Relaxed structures: I-42d AgAlTe2(101) on P-3m1 BaMg2P2(0001)

3 cells of AgAlTe2(101) on 8 of BaMg2P2(0001), with [11-1] along [1-100]; the film is strained by +2.3% and −0.9% in the plane and −0.5% along its normal. The learned potential PET-MAD placed the film on the substrate, for up to three pairs of terminations. DFT then relaxed up to 6 Å on each side of the interface, with the rest of the substrate held and the rest of the film rigid, and the same atoms of each slab alone.

The interface (24 Ag, 24 Al, 24 Ba, 48 Mg, 48 P and 48 Te atoms), relaxed in r2SCAN+rVV10:
216
Lattice="0 7.5345 0 -17.4001 0 0 0 0 57.6" pbc="T T F"
Mg -15.231 1.257 7.049
Mg -10.881 1.257 7.049
Mg -6.531 1.257 7.049
Mg -2.181 1.257 7.049
Mg -13.056 5.025 7.049
Mg -8.706 5.025 7.049
Mg -4.356 5.025 7.049
Mg -0.006 5.025 7.049
P -13.054 2.511 7.601
P -8.704 2.511 7.601
P -4.354 2.511 7.601
P -0.004 2.511 7.601
P -15.229 6.279 7.601
P -10.879 6.279 7.601
P -6.529 6.279 7.601
P -2.179 6.279 7.601
Ba -13.049 0.003 9.782
Ba -8.699 0.003 9.782
Ba -4.349 0.003 9.782
Ba 0.001 0.003 9.782
Ba -15.224 3.77 9.782
Ba -10.874 3.77 9.782
Ba -6.524 3.77 9.782
Ba -2.174 3.77 9.782
P -15.225 1.256 11.867
P -10.875 1.256 11.867
P -6.525 1.256 11.867
P -2.175 1.256 11.867
P -13.05 5.023 11.867
P -8.7 5.023 11.867
P -4.35 5.023 11.867
P 0 5.023 11.867
Mg -13.05 2.511 12.626
Mg -8.7 2.511 12.626
Mg -4.35 2.511 12.626
Mg 0 2.511 12.626
Mg -15.225 6.279 12.626
Mg -10.875 6.279 12.626
Mg -6.525 6.279 12.626
Mg -2.175 6.279 12.626
Mg -15.225 1.256 14.484
Mg -10.875 1.256 14.484
Mg -6.525 1.256 14.484
Mg -2.175 1.256 14.484
Mg -13.05 5.023 14.484
Mg -8.7 5.023 14.484
Mg -4.35 5.023 14.484
Mg 0 5.023 14.484
P -13.05 2.511 15.242
P -8.7 2.511 15.242
P -4.35 2.511 15.242
P 0 2.511 15.242
P -15.225 6.279 15.242
P -10.875 6.279 15.242
P -6.525 6.279 15.242
P -2.175 6.279 15.242
Ba -13.05 0 17.344
Ba -8.7 0 17.344
Ba -4.35 0 17.344
Ba 0 0 17.344
Ba -15.225 3.767 17.344
Ba -10.875 3.767 17.344
Ba -6.525 3.767 17.344
Ba -2.175 3.767 17.344
P -15.225 1.256 19.446
P -10.875 1.256 19.446
P -6.525 1.256 19.446
P -2.175 1.256 19.446
P -13.05 5.023 19.446
P -8.7 5.023 19.446
P -4.35 5.023 19.446
P 0 5.023 19.446
Mg -13.05 2.511 20.205
Mg -8.7 2.511 20.205
Mg -4.35 2.511 20.205
Mg 0 2.511 20.205
Mg -15.225 6.279 20.205
Mg -10.875 6.279 20.205
Mg -6.525 6.279 20.205
Mg -2.175 6.279 20.205
Mg -15.225 1.256 22.062
Mg -10.875 1.256 22.062
Mg -6.525 1.256 22.062
Mg -2.175 1.256 22.062
Mg -13.05 5.023 22.062
Mg -8.7 5.023 22.062
Mg -4.35 5.023 22.062
Mg 0 5.023 22.062
P -13.05 2.511 22.821
P -8.7 2.511 22.821
P -4.35 2.511 22.821
P 0 2.511 22.821
P -15.225 6.279 22.821
P -10.875 6.279 22.821
P -6.525 6.279 22.821
P -2.175 6.279 22.821
Ba -4.378 0.052 24.894
Ba -6.542 3.748 24.936
Ba -2.14 3.739 24.893
Ba -10.876 3.771 24.894
Ba -17.39 7.525 24.918
Ba -13.075 7.507 24.876
Ba -8.645 7.532 24.943
Ba -15.241 3.8 24.991
P -4.308 5.052 26.643
P -10.89 1.193 26.72
P -15.168 1.283 26.844
P -2.213 1.267 27.02
P -8.699 5.008 27.064
P -0.04 4.925 27.3
P -13.083 5.103 27.287
P -6.55 1.314 27.44
Mg -13.007 2.399 27.684
Mg -2.273 6.208 27.657
Mg -10.823 6.342 27.697
Mg -17.299 2.333 27.848
Mg -8.938 2.457 27.843
Mg -4.337 2.724 27.84
Mg -6.278 6.281 27.811
Mg -15.312 6.45 27.911
Ag -2.276 1.126 29.455
Ag -8.069 4.899 29.456
Ag -13.082 4.559 29.691
Ag -0.345 4.813 29.838
Ag -6.752 1.962 29.861
Te -17.049 0.127 30.015
Te -11.061 2.381 29.987
Te -5.356 4.686 30.096
Ag -11.899 7.321 30.608
Te -15.337 3.702 31.269
Te -9.632 5.969 31.448
Te -4.045 1.052 31.478
Al -15.975 1.228 32.037
Al -4.332 6.005 32.051
Al -10.239 3.485 32.161
Te -1.988 4.783 32.426
Te -7.892 2.26 32.516
Te -13.777 7.374 32.615
Al -2.606 2.353 33.293
Al -14.24 4.887 33.322
Al -8.362 7.349 33.349
Te -0.348 1.146 33.969
Te -12.023 3.641 34.046
Te -6.126 6.111 33.992
Ag -12.402 1.009 34.733
Ag -6.602 3.52 34.733
Ag -0.802 6.032 34.733
Te -4.192 2.297 35.423
Te -15.792 4.808 35.423
Te -9.992 7.32 35.423
Ag -16.471 2.212 36.162
Ag -10.671 4.723 36.162
Ag -4.87 7.234 36.162
Te -14.131 0.889 36.914
Te -8.331 3.4 36.914
Te -2.531 5.912 36.914
Al -8.928 0.919 37.533
Al -3.128 3.43 37.533
Al -14.728 5.942 37.533
Te -0.951 2.107 38.218
Te -12.551 4.619 38.218
Te -6.751 7.13 38.218
Al -12.947 2.116 38.909
Al -7.146 4.628 38.909
Al -1.347 7.139 38.909
Te -10.672 0.906 39.501
Te -4.872 3.418 39.501
Te -16.472 5.929 39.501
Ag -5.342 0.792 40.31
Ag -16.942 3.304 40.31
Ag -11.142 5.815 40.31
Te -14.532 2.08 41
Te -8.732 4.592 41
Te -2.932 7.103 41
Ag -9.411 1.995 41.739
Ag -3.61 4.506 41.739
Ag -15.21 7.018 41.739
Te -7.071 0.672 42.492
Te -1.271 3.184 42.492
Te -12.871 5.695 42.492
Al -1.868 0.702 43.111
Al -13.468 3.214 43.111
Al -7.668 5.725 43.111
Te -11.291 1.89 43.795
Te -5.491 4.402 43.795
Te -17.091 6.913 43.795
Al -5.886 1.9 44.486
Al -0.086 4.411 44.486
Al -11.686 6.923 44.486
Te -3.612 0.69 45.078
Te -15.212 3.201 45.078
Te -9.412 5.713 45.078
Ag -15.664 0.576 45.904
Ag -9.864 3.087 45.904
Ag -4.064 5.599 45.904
Te -7.465 1.848 46.577
Te -1.665 4.36 46.577
Te -13.265 6.871 46.577
Ag -2.548 1.818 47.408
Ag -14.148 4.329 47.408
Ag -8.348 6.841 47.408
Te -0.138 0.483 47.969
Te -11.738 2.994 47.969
Te -5.938 5.506 47.969
Al -12.195 0.457 48.711
Al -6.395 2.968 48.711
Al -0.595 5.48 48.711
Al -15.78 1.794 49.309
Al -9.98 4.305 49.309
Al -4.18 6.817 49.309
Te -4.202 1.828 49.653
Te -15.802 4.34 49.653
Te -10.002 6.851 49.653
Te -14.001 0.49 50.569
Te -8.201 3.002 50.569
Te -2.401 5.513 50.569

The strained slab of I-42d AgAlTe2(101) alone (24 Ag, 24 Al and 48 Te atoms), relaxed in r2SCAN+rVV10:
96
Lattice="0 7.5345 0 -17.4001 0 0 0 0 34.56" pbc="T T F"
Te -16.533 0.069 6.757
Te -10.733 2.58 6.757
Te -4.933 5.092 6.757
Ag -1.582 0.6 7.518
Ag -13.182 3.111 7.519
Ag -7.382 5.623 7.519
Ag -11.815 0.561 8.221
Ag -6.015 3.073 8.221
Ag -0.215 5.585 8.221
Te -3.917 1.122 8.628
Te -15.517 3.634 8.628
Te -9.717 6.145 8.628
Al -16.023 1.054 9.086
Al -10.223 3.566 9.086
Al -4.423 6.077 9.086
Te -8.009 2.313 9.901
Te -2.209 4.825 9.901
Te -13.809 7.336 9.901
Al -2.582 2.295 10.572
Al -14.182 4.807 10.572
Al -8.382 7.318 10.572
Te -0.301 1.109 11.145
Te -11.901 3.62 11.145
Te -6.101 6.132 11.145
Ag -12.395 1.014 11.969
Ag -6.595 3.526 11.969
Ag -0.795 6.037 11.969
Te -4.184 2.303 12.659
Te -15.784 4.814 12.659
Te -9.984 7.326 12.659
Ag -16.463 2.217 13.398
Ag -10.663 4.729 13.398
Ag -4.863 7.24 13.398
Te -14.124 0.895 14.15
Te -8.324 3.406 14.15
Te -2.524 5.918 14.15
Al -8.921 0.924 14.769
Al -3.121 3.436 14.769
Al -14.721 5.947 14.769
Te -0.944 2.113 15.453
Te -12.544 4.624 15.453
Te -6.744 7.136 15.453
Al -12.939 2.122 16.144
Al -7.139 4.633 16.144
Al -1.339 7.145 16.144
Te -10.665 0.912 16.737
Te -4.864 3.423 16.737
Te -16.465 5.935 16.737
Ag -5.335 0.798 17.546
Ag -16.935 3.309 17.546
Ag -11.135 5.821 17.546
Te -14.524 2.086 18.236
Te -8.724 4.597 18.236
Te -2.924 7.109 18.236
Ag -9.403 2.001 18.975
Ag -3.603 4.512 18.975
Ag -15.203 7.024 18.975
Te -7.063 0.678 19.727
Te -1.264 3.189 19.727
Te -12.864 5.701 19.727
Al -1.861 0.708 20.346
Al -13.461 3.219 20.346
Al -7.661 5.731 20.346
Te -11.284 1.896 21.03
Te -5.483 4.408 21.03
Te -17.084 6.919 21.03
Al -5.879 1.905 21.721
Al -0.079 4.417 21.721
Al -11.679 6.928 21.721
Te -3.604 0.695 22.314
Te -15.204 3.207 22.314
Te -9.404 5.718 22.314
Ag -15.657 0.582 23.139
Ag -9.857 3.093 23.139
Ag -4.057 5.605 23.139
Te -7.458 1.854 23.812
Te -1.658 4.366 23.812
Te -13.258 6.877 23.812
Ag -2.54 1.823 24.643
Ag -14.141 4.335 24.643
Ag -8.341 6.846 24.643
Te -0.131 0.488 25.205
Te -11.731 3 25.205
Te -5.931 5.511 25.205
Al -12.187 0.463 25.947
Al -6.387 2.974 25.947
Al -0.587 5.486 25.947
Al -15.773 1.8 26.544
Al -9.973 4.311 26.544
Al -4.173 6.823 26.544
Te -4.195 1.834 26.889
Te -15.795 4.345 26.889
Te -9.995 6.857 26.889
Te -13.994 0.496 27.804
Te -8.194 3.008 27.804
Te -2.394 5.519 27.804

The interface (24 Ag, 24 Al, 24 Ba, 48 Mg, 48 P and 48 Te atoms), relaxed in r2SCAN+rVV10:
216
Lattice="0 7.5345 0 -17.4001 0 0 0 0 57.6" pbc="T T F"
Mg -15.231 1.257 6.922
Mg -10.881 1.257 6.922
Mg -6.531 1.257 6.922
Mg -2.181 1.257 6.922
Mg -13.056 5.025 6.922
Mg -8.706 5.025 6.922
Mg -4.356 5.025 6.922
Mg -0.006 5.025 6.922
P -13.054 2.511 7.474
P -8.704 2.511 7.474
P -4.354 2.511 7.474
P -0.004 2.511 7.474
P -15.229 6.279 7.474
P -10.879 6.279 7.474
P -6.529 6.279 7.474
P -2.179 6.279 7.474
Ba -13.049 0.003 9.655
Ba -8.699 0.003 9.655
Ba -4.349 0.003 9.655
Ba 0.001 0.003 9.655
Ba -15.224 3.77 9.655
Ba -10.874 3.77 9.655
Ba -6.524 3.77 9.655
Ba -2.174 3.77 9.655
P -15.225 1.256 11.74
P -10.875 1.256 11.74
P -6.525 1.256 11.74
P -2.175 1.256 11.74
P -13.05 5.023 11.74
P -8.7 5.023 11.74
P -4.35 5.023 11.74
P 0 5.023 11.74
Mg -13.05 2.511 12.499
Mg -8.7 2.511 12.499
Mg -4.35 2.511 12.499
Mg 0 2.511 12.499
Mg -15.225 6.279 12.499
Mg -10.875 6.279 12.499
Mg -6.525 6.279 12.499
Mg -2.175 6.279 12.499
Mg -15.225 1.256 14.356
Mg -10.875 1.256 14.356
Mg -6.525 1.256 14.356
Mg -2.175 1.256 14.356
Mg -13.05 5.023 14.356
Mg -8.7 5.023 14.356
Mg -4.35 5.023 14.356
Mg 0 5.023 14.356
P -13.05 2.511 15.115
P -8.7 2.511 15.115
P -4.35 2.511 15.115
P 0 2.511 15.115
P -15.225 6.279 15.115
P -10.875 6.279 15.115
P -6.525 6.279 15.115
P -2.175 6.279 15.115
Ba -13.05 0 17.216
Ba -8.7 0 17.216
Ba -4.35 0 17.216
Ba 0 0 17.216
Ba -15.225 3.767 17.216
Ba -10.875 3.767 17.216
Ba -6.525 3.767 17.216
Ba -2.175 3.767 17.216
P -15.225 1.256 19.318
P -10.875 1.256 19.318
P -6.525 1.256 19.318
P -2.175 1.256 19.318
P -13.05 5.023 19.318
P -8.7 5.023 19.318
P -4.35 5.023 19.318
P 0 5.023 19.318
Mg -13.05 2.511 20.077
Mg -8.7 2.511 20.077
Mg -4.35 2.511 20.077
Mg 0 2.511 20.077
Mg -15.225 6.279 20.077
Mg -10.875 6.279 20.077
Mg -6.525 6.279 20.077
Mg -2.175 6.279 20.077
Mg -15.225 1.256 21.934
Mg -10.875 1.256 21.934
Mg -6.525 1.256 21.934
Mg -2.175 1.256 21.934
Mg -13.05 5.023 21.934
Mg -8.7 5.023 21.934
Mg -4.35 5.023 21.934
Mg 0 5.023 21.934
P -13.05 2.511 22.693
P -8.7 2.511 22.693
P -4.35 2.511 22.693
P 0 2.511 22.693
P -15.225 6.279 22.693
P -10.875 6.279 22.693
P -6.525 6.279 22.693
P -2.175 6.279 22.693
Ba -8.67 0.018 24.835
Ba -0.026 0.013 24.777
Ba -6.531 3.728 24.773
Ba -2.192 3.721 24.803
Ba -15.234 3.812 24.756
Ba -10.874 3.779 24.752
Ba -13.019 7.527 24.776
Ba -4.371 7.519 24.807
P -15.207 1.312 26.546
P -4.366 4.94 26.683
P -8.667 5.028 26.698
P -13.075 5.025 26.785
P -2.162 1.19 26.894
P -6.542 1.263 27.003
P -11.024 1.086 27.521
Mg -4.322 2.477 27.584
Mg -13.272 2.614 27.633
Mg -6.547 6.268 27.599
Mg -8.602 2.66 27.749
Mg -10.861 5.944 27.691
Mg -2.38 6.26 27.733
Mg -15.026 6.499 27.678
Mg -17.357 2.282 27.779
P -0.011 5.022 27.774
Al -10.803 1.184 29.848
Te -16.235 0.652 29.929
Te -10.362 3.775 29.884
Te -4.452 6.101 29.923
Al -16.925 5.589 29.993
Te -14.557 4.448 30.641
Te -8.559 7.335 30.556
Te -2.896 2.3 30.67
Al -4.626 4.051 31.471
Al -14.833 2.038 31.619
Al -9.121 5.074 31.721
Al -3.212 7.438 31.749
Te -12.501 0.842 31.953
Te -7.025 3.448 32.132
Te -1.062 5.962 32.19
Ag -13.273 5.782 32.731
Ag -7.4 0.74 32.87
Ag -1.489 3.327 32.907
Te -16.466 2.181 33.691
Te -10.764 4.778 33.721
Te -4.923 7.29 33.715
Ag -11.402 2.059 34.235
Ag -5.549 4.554 34.192
Ag -17.147 7.107 34.352
Te -8.994 0.843 35.132
Te -3.194 3.354 35.132
Te -14.794 5.866 35.132
Al -3.791 0.873 35.751
Al -15.391 3.384 35.751
Al -9.591 5.896 35.751
Te -13.214 2.061 36.435
Te -7.414 4.573 36.435
Te -1.614 7.084 36.435
Al -7.81 2.07 37.126
Al -2.01 4.582 37.126
Al -13.61 7.093 37.126
Te -5.535 0.86 37.718
Te -17.135 3.372 37.718
Te -11.335 5.883 37.718
Ag -0.206 0.746 38.527
Ag -11.806 3.257 38.527
Ag -6.006 5.769 38.527
Te -9.395 2.034 39.218
Te -3.595 4.546 39.218
Te -15.195 7.057 39.218
Ag -4.274 1.949 39.956
Ag -15.874 4.46 39.956
Ag -10.074 6.972 39.956
Te -1.934 0.626 40.709
Te -13.534 3.138 40.709
Te -7.734 5.649 40.709
Al -14.131 0.656 41.328
Al -8.331 3.168 41.328
Al -2.531 5.679 41.328
Te -6.154 1.845 42.012
Te -0.354 4.356 42.012
Te -11.954 6.867 42.012
Al -0.75 1.854 42.703
Al -12.35 4.365 42.703
Al -6.55 6.877 42.703
Te -15.875 0.644 43.296
Te -10.075 3.155 43.296
Te -4.275 5.667 43.296
Ag -10.546 0.529 44.105
Ag -4.746 3.041 44.105
Ag -16.346 5.552 44.105
Te -2.335 1.817 44.795
Te -13.935 4.329 44.795
Te -8.135 6.84 44.795
Ag -14.614 1.732 45.534
Ag -8.814 4.244 45.534
Ag -3.014 6.755 45.534
Te -12.285 0.426 46.3
Te -6.485 2.938 46.3
Te -0.685 5.449 46.3
Al -7.092 0.466 46.903
Al -1.292 2.977 46.903
Al -12.892 5.489 46.903
Te -16.5 1.629 47.572
Te -10.7 4.14 47.572
Te -4.9 6.652 47.572
Al -11.189 1.652 48.37
Al -5.388 4.164 48.37
Al -16.989 6.675 48.37
Te -8.927 0.263 48.793
Te -3.127 2.774 48.793
Te -14.727 5.286 48.793
Ag -14.501 2.455 49.256
Ag -8.701 4.967 49.256
Ag -2.901 7.478 49.256
Ag -7.681 2.283 49.921
Ag -1.881 4.794 49.921
Ag -13.481 7.306 49.921
Te -12.253 1.944 50.709
Te -6.453 4.455 50.709
Te -0.652 6.967 50.709

The strained slab of I-42d AgAlTe2(101) alone (24 Ag, 24 Al and 48 Te atoms), relaxed in r2SCAN+rVV10:
96
Lattice="0 7.5345 0 -17.4001 0 0 0 0 34.56" pbc="T T F"
Te -16.096 1 6.739
Te -10.294 3.511 6.741
Te -4.495 6.022 6.739
Te -2.73 2.2 7.712
Te -14.332 4.711 7.712
Te -8.532 7.221 7.713
Al -10.504 1.321 7.997
Al -4.704 3.832 7.997
Al -16.305 6.344 7.996
Al -14.88 2.299 8.617
Al -9.08 4.809 8.62
Al -3.28 7.321 8.618
Te -12.657 0.947 9.347
Te -6.857 3.458 9.347
Te -1.058 5.971 9.347
Ag -7.322 0.762 9.994
Ag -1.522 3.275 9.994
Ag -13.123 5.785 9.994
Te -16.439 2.244 10.748
Te -10.639 4.756 10.75
Te -4.838 7.267 10.75
Ag -11.307 2.152 11.476
Ag -5.507 4.663 11.475
Ag -17.107 7.175 11.476
Te -8.98 0.818 12.244
Te -3.18 3.33 12.244
Te -14.78 5.841 12.244
Al -3.777 0.848 12.863
Al -15.377 3.36 12.863
Al -9.577 5.871 12.863
Te -13.2 2.037 13.547
Te -7.4 4.548 13.547
Te -1.6 7.06 13.547
Al -7.796 2.046 14.239
Al -1.996 4.557 14.239
Al -13.596 7.069 14.239
Te -5.521 0.836 14.831
Te -17.121 3.347 14.831
Te -11.321 5.859 14.831
Ag -0.192 0.722 15.64
Ag -11.792 3.233 15.64
Ag -5.992 5.745 15.64
Te -9.381 2.01 16.33
Te -3.581 4.521 16.33
Te -15.181 7.033 16.33
Ag -4.26 1.924 17.069
Ag -15.86 4.436 17.069
Ag -10.06 6.947 17.069
Te -1.92 0.602 17.821
Te -13.52 3.113 17.821
Te -7.72 5.625 17.821
Al -14.117 0.632 18.441
Al -8.317 3.143 18.441
Al -2.517 5.655 18.441
Te -6.14 1.82 19.125
Te -0.34 4.332 19.125
Te -11.94 6.843 19.125
Al -0.736 1.829 19.816
Al -12.336 4.341 19.816
Al -6.536 6.852 19.816
Te -15.861 0.619 20.408
Te -10.061 3.131 20.408
Te -4.261 5.642 20.408
Ag -10.532 0.505 21.217
Ag -4.731 3.016 21.217
Ag -16.332 5.528 21.217
Te -2.321 1.793 21.907
Te -13.921 4.304 21.907
Te -8.121 6.816 21.907
Ag -14.6 1.708 22.646
Ag -8.8 4.219 22.646
Ag -3 6.731 22.646
Te -12.271 0.402 23.413
Te -6.471 2.913 23.413
Te -0.671 5.425 23.413
Al -7.078 0.441 24.015
Al -1.278 2.953 24.015
Al -12.878 5.464 24.015
Te -16.486 1.604 24.685
Te -10.686 4.116 24.685
Te -4.886 6.627 24.685
Al -11.174 1.628 25.483
Al -5.374 4.139 25.483
Al -16.974 6.651 25.483
Te -8.913 0.238 25.905
Te -3.113 2.75 25.905
Te -14.713 5.261 25.905
Ag -14.487 2.431 26.368
Ag -8.687 4.942 26.368
Ag -2.887 7.454 26.368
Ag -7.667 2.258 27.034
Ag -1.867 4.77 27.034
Ag -13.467 7.281 27.034
Te -12.238 1.919 27.821
Te -6.439 4.431 27.821
Te -0.638 6.942 27.821
